Relaxed crystal structures

TiBe (Pm-3m), relaxed in r2SCAN:
{"group": "Pm-3m", "cell": {"a": 2.928}, "sites": [["Ti", "1a", 0, 0, 0], ["Be", "1b", 0.5, 0.5, 0.5]]}

CoBe (Pm-3m), relaxed in r2SCAN:
{"group": "Pm-3m", "cell": {"a": 2.573}, "sites": [["Co", "1a", 0, 0, 0], ["Be", "1b", 0.5, 0.5, 0.5]]}

CoBe (Pm-3m), relaxed in PBE:
{"group": "Pm-3m", "cell": {"a": 2.593}, "sites": [["Co", "1a", 0, 0, 0], ["Be", "1b", 0.5, 0.5, 0.5]]}

RuBe (Pm-3m), relaxed in PBE:
{"group": "Pm-3m", "cell": {"a": 2.784}, "sites": [["Ru", "1a", 0, 0, 0], ["Be", "1b", 0.5, 0.5, 0.5]]}

LiAl (Pm-3m), relaxed in r2SCAN:
{"group": "Pm-3m", "cell": {"a": 3.126}, "sites": [["Li", "1a", 0, 0, 0], ["Al", "1b", 0.5, 0.5, 0.5]]}

PdBe (Pm-3m), relaxed in PBE:
{"group": "Pm-3m", "cell": {"a": 2.829}, "sites": [["Pd", "1a", 0, 0, 0], ["Be", "1b", 0.5, 0.5, 0.5]]}

TcSi (Pm-3m), relaxed in PBE:
{"group": "Pm-3m", "cell": {"a": 2.969}, "sites": [["Tc", "1a", 0, 0, 0], ["Si", "1b", 0.5, 0.5, 0.5]]}

MnSi (P4/mmm), relaxed in r2SCAN:
{"group": "P4/mmm", "cell": {"a": 2.896, "c": 2.654}, "sites": [["Mn", "1a", 0, 0, 0], ["Si", "1d", 0.5, 0.5, 0.5]]}

MnSi (Pm-3m), no spin, relaxed in r2SCAN:
{"group": "Pm-3m", "cell": {"a": 2.765}, "sites": [["Mn", "1a", 0, 0, 0], ["Si", "1b", 0.5, 0.5, 0.5]]}
